Relaxed structures from a DFT study of these cases:
- V (Im-3m)
- pseudomorphic V on Al(100)

They can include metastable forms and reference structures, such as a clean host or a free molecule. Learned potentials proposed many of the starting structures, and made any amorphous part.

Whole layers (Al9V, net moment 2 μB), relaxed in r2SCAN+rVV10 with the first 2 atoms held:
10
Lattice="2.821 0 0 0 2.821 0 0 0 38" pbc="T T F"
Al 0 0 2
Al 1.411 1.411 3.995
Al 0 0 5.989
Al 1.411 1.411 7.977
Al 0 0 9.971
Al 1.411 1.411 11.958
Al 0 0 13.945
Al 1.411 1.411 15.966
Al 0 0 18.027
V 1.411 1.411 19.835

Whole layers (Al9V, net moment 0.3 μB), relaxed in PBEsol with the first 2 atoms held:
10
Lattice="2.8386 0 0 0 2.8386 0 0 0 38.2364" pbc="T T F"
Al 0 0 2.012
Al 1.419 1.419 4.02
Al 0 0 6.019
Al 1.419 1.419 8.012
Al 0 0 10.017
Al 1.419 1.419 12.006
Al 0 0 14.004
Al 1.419 1.419 16.04
Al 0 0 18.117
V 1.419 1.419 19.831

Whole layers (Al9V, net moment 0.4 μB), relaxed in rev-vdW-DF2 with the first 2 atoms held:
10
Lattice="2.8594 0 0 0 2.8594 0 0 0 38.5172" pbc="T T F"
Al 0 0 2.027
Al 1.43 1.43 4.049
Al 0 0 6.062
Al 1.43 1.43 8.068
Al 0 0 10.086
Al 1.43 1.43 12.089
Al 0 0 14.098
Al 1.43 1.43 16.155
Al 0 0 18.252
V 1.43 1.43 19.981

Whole layers (Al9V, net moment 1.4 μB), relaxed in RPBE with the first 2 atoms held:
10
Lattice="2.8748 0 0 0 2.8748 0 0 0 38.725" pbc="T T F"
Al 0 0 2.038
Al 1.437 1.437 4.071
Al 0 0 6.095
Al 1.437 1.437 8.113
Al 0 0 10.14
Al 1.437 1.437 12.154
Al 0 0 14.171
Al 1.437 1.437 16.229
Al 0 0 18.343
V 1.437 1.437 20.14

Whole layers (Al9V2, net moment 1.8 μB), relaxed in r2SCAN+rVV10 with the first 2 atoms held:
11
Lattice="2.821 0 0 0 2.821 0 0 0 38" pbc="T T F"
Al 0 0 2
Al 1.411 1.411 3.995
Al 0 0 5.986
Al 1.411 1.411 7.966
Al 0 0 9.961
Al 1.411 1.411 11.939
Al 0 0 13.923
Al 1.411 1.411 15.926
Al 0 0 17.98
V 1.411 1.411 19.806
V 0 0 21.574

Whole layers (Al9V2, net moment 1.5 μB), relaxed in r2SCAN+rVV10 with the first 2 atoms held:
11
Lattice="2.821 0 0 0 2.821 0 0 0 38" pbc="T T F"
Al 0 0 2
Al 1.411 1.411 3.995
Al 2.82 0.002 5.986
Al 1.409 1.414 7.967
Al 2.82 0.005 9.962
Al 1.409 1.417 11.942
Al 0.001 0.008 13.926
Al 1.411 1.42 15.93
Al 0.003 0.012 17.988
V 1.404 1.423 19.826
V 0.307 0.012 21.539

Whole layers (Al9V2, net moment 1.4 μB), relaxed in r2SCAN+rVV10 with the first 2 atoms held:
11
Lattice="2.821 0 0 0 2.821 0 0 0 38" pbc="T T F"
Al 0 0 2
Al 1.411 1.411 3.995
Al 2.819 0 5.986
Al 1.407 1.411 7.967
Al 2.818 0.002 9.961
Al 1.405 1.412 11.941
Al 2.817 0.005 13.925
Al 1.405 1.416 15.929
Al 2.816 0.009 17.989
V 1.401 1.416 19.829
V 0.244 0.262 21.53

Whole layers (Al9V2), relaxed in PBEsol with the first 2 atoms held:
11
Lattice="2.8386 0 0 0 2.8386 0 0 0 38.2364" pbc="T T F"
Al 0 0 2.012
Al 1.419 1.419 4.02
Al 2.837 2.838 6.02
Al 1.417 1.418 8.013
Al 2.838 0.001 10.014
Al 1.419 1.42 12.002
Al 0 0.002 14.003
Al 1.417 1.419 16.009
Al 0.013 0.017 18.078
V 1.437 1.441 19.887
V 0.439 0.444 21.405

Whole layers (Al9V2), relaxed in rev-vdW-DF2 with the first 2 atoms held:
11
Lattice="2.8594 0 0 0 2.8594 0 0 0 38.5172" pbc="T T F"
Al 0 0 2.027
Al 1.43 1.43 4.049
Al 0 2.857 6.063
Al 1.43 1.426 8.07
Al 0.002 2.856 10.084
Al 1.433 1.425 12.084
Al 0.006 2.856 14.098
Al 1.433 1.422 16.118
Al 0.026 0.011 18.207
V 1.459 1.443 20.028
V 0.453 0.436 21.562

Whole layers (Al9V2), relaxed in RPBE with the first 2 atoms held:
11
Lattice="2.8748 0 0 0 2.8748 0 0 0 38.725" pbc="T T F"
Al 0 0 2.038
Al 1.437 1.437 4.071
Al 0.001 0 6.096
Al 1.438 1.437 8.116
Al 0.002 0 10.142
Al 1.442 1.44 12.154
Al 0.007 0.004 14.181
Al 1.441 1.438 16.215
Al 0.025 0.02 18.317
V 1.462 1.457 20.166
V 0.402 0.397 21.743

Whole layers (Al9V2, net moment 0.4 μB), relaxed in r2SCAN+rVV10 with the first 2 atoms held:
11
Lattice="2.821 0 0 0 2.821 0 0 0 38" pbc="T T F"
Al 0 0 2
Al 1.411 1.411 3.995
Al 0.001 0.001 5.988
Al 1.41 1.411 7.974
Al 0.001 0.002 9.969
Al 1.413 1.415 11.952
Al 0.003 0.005 13.945
Al 1.411 1.414 15.95
Al 0.018 0.022 18.006
V 1.434 1.438 19.849
V 0.413 0.417 21.439

Whole layers (Al9V3, net moment 0.2 μB), relaxed in r2SCAN+rVV10 with the first 2 atoms held:
12
Lattice="2.821 0 0 0 2.821 0 0 0 38" pbc="T T F"
Al 0 0 2
Al 1.411 1.411 3.995
Al 0 0 5.984
Al 1.411 1.411 7.967
Al 0 0 9.963
Al 1.411 1.411 11.941
Al 0 0 13.934
Al 1.411 1.411 15.95
Al 0 0 18.01
V 1.411 1.411 19.817
V 0 0 21.359
V 1.41 1.41 22.833

Whole layers (Al9V3), relaxed in r2SCAN+rVV10 with the first 2 atoms held:
12
Lattice="2.821 0 0 0 2.821 0 0 0 38" pbc="T T F"
Al 0 0 2
Al 1.411 1.411 3.995
Al 0.001 0.001 5.984
Al 1.411 1.411 7.966
Al 0 0 9.962
Al 1.411 1.412 11.939
Al 0.003 0.003 13.93
Al 1.412 1.412 15.944
Al 0.008 0.008 18.009
V 1.421 1.421 19.805
V 0.152 0.151 21.367
V 1.747 1.743 22.821

Whole layers (Al9V3), relaxed in PBEsol with the first 2 atoms held:
12
Lattice="2.8386 0 0 0 2.8386 0 0 0 38.2364" pbc="T T F"
Al 0 0 2.012
Al 1.419 1.419 4.02
Al 0.001 0.001 6.019
Al 1.421 1.421 8.012
Al 0.002 0.002 10.019
Al 1.422 1.422 12.007
Al 0.004 0.004 14.012
Al 1.423 1.423 16.043
Al 0.005 0.005 18.134
V 1.425 1.425 19.904
V 0.006 0.006 21.369
V 1.425 1.425 22.722

Whole layers (Al9V3), relaxed in rev-vdW-DF2 with the first 2 atoms held:
12
Lattice="2.8594 0 0 0 2.8594 0 0 0 38.5172" pbc="T T F"
Al 0 0 2.027
Al 1.43 1.43 4.049
Al 0 0 6.062
Al 1.43 1.43 8.068
Al 0 0 10.089
Al 1.43 1.43 12.088
Al 0 0 14.107
Al 1.43 1.43 16.156
Al 0 0 18.269
V 1.43 1.43 20.044
V 0 0 21.522
V 1.43 1.43 22.883

Whole layers (Al9V3), relaxed in RPBE with the first 2 atoms held:
12
Lattice="2.8748 0 0 0 2.8748 0 0 0 38.725" pbc="T T F"
Al 0 0 2.038
Al 1.437 1.437 4.071
Al 0 0 6.096
Al 1.437 1.437 8.113
Al 0 0 10.144
Al 1.437 1.437 12.155
Al 0 0 14.184
Al 1.437 1.437 16.239
Al 0 0 18.362
V 1.437 1.437 20.173
V 0 0 21.708
V 1.437 1.437 23.116

Whole layers (Al9V, net moment 0.7 μB), relaxed in r2SCAN+rVV10 with the first 2 atoms held:
10
Lattice="2.821 0 0 0 2.821 0 0 0 38" pbc="T T F"
Al 0 0 2
Al 1.411 1.411 3.995
Al 0 0 5.981
Al 1.411 1.411 7.972
Al 0 0 9.951
Al 1.411 1.411 11.93
Al 0 0 13.93
Al 1.411 1.411 15.983
V 0 0 17.818
Al 1.411 1.411 19.596

Whole layers (Al9V), relaxed in PBEsol with the first 2 atoms held:
10
Lattice="2.8386 0 0 0 2.8386 0 0 0 38.2364" pbc="T T F"
Al 0 0 2.012
Al 1.419 1.419 4.02
Al 0 0 6.01
Al 1.419 1.419 8.012
Al 0 0 9.998
Al 1.419 1.419 11.984
Al 0 0 13.994
Al 1.419 1.419 16.07
V 0 0 17.872
Al 1.419 1.419 19.597

Whole layers (Al9V), relaxed in rev-vdW-DF2 with the first 2 atoms held:
10
Lattice="2.8594 0 0 0 2.8594 0 0 0 38.5172" pbc="T T F"
Al 0 0 2.027
Al 1.43 1.43 4.049
Al 0 0 6.053
Al 1.43 1.43 8.072
Al 0 0 10.073
Al 1.43 1.43 12.071
Al 0 0 14.099
Al 1.43 1.43 16.194
V 0 0 18.003
Al 1.43 1.43 19.742

Whole layers (Al9V), relaxed in RPBE with the first 2 atoms held:
10
Lattice="2.8748 0 0 0 2.8748 0 0 0 38.725" pbc="T T F"
Al 0 0 2.038
Al 1.437 1.437 4.071
Al 0 0 6.086
Al 1.437 1.437 8.113
Al 0 0 10.124
Al 1.437 1.437 12.133
Al 0 0 14.167
Al 1.437 1.437 16.269
V 0 0 18.112
Al 1.437 1.437 19.883
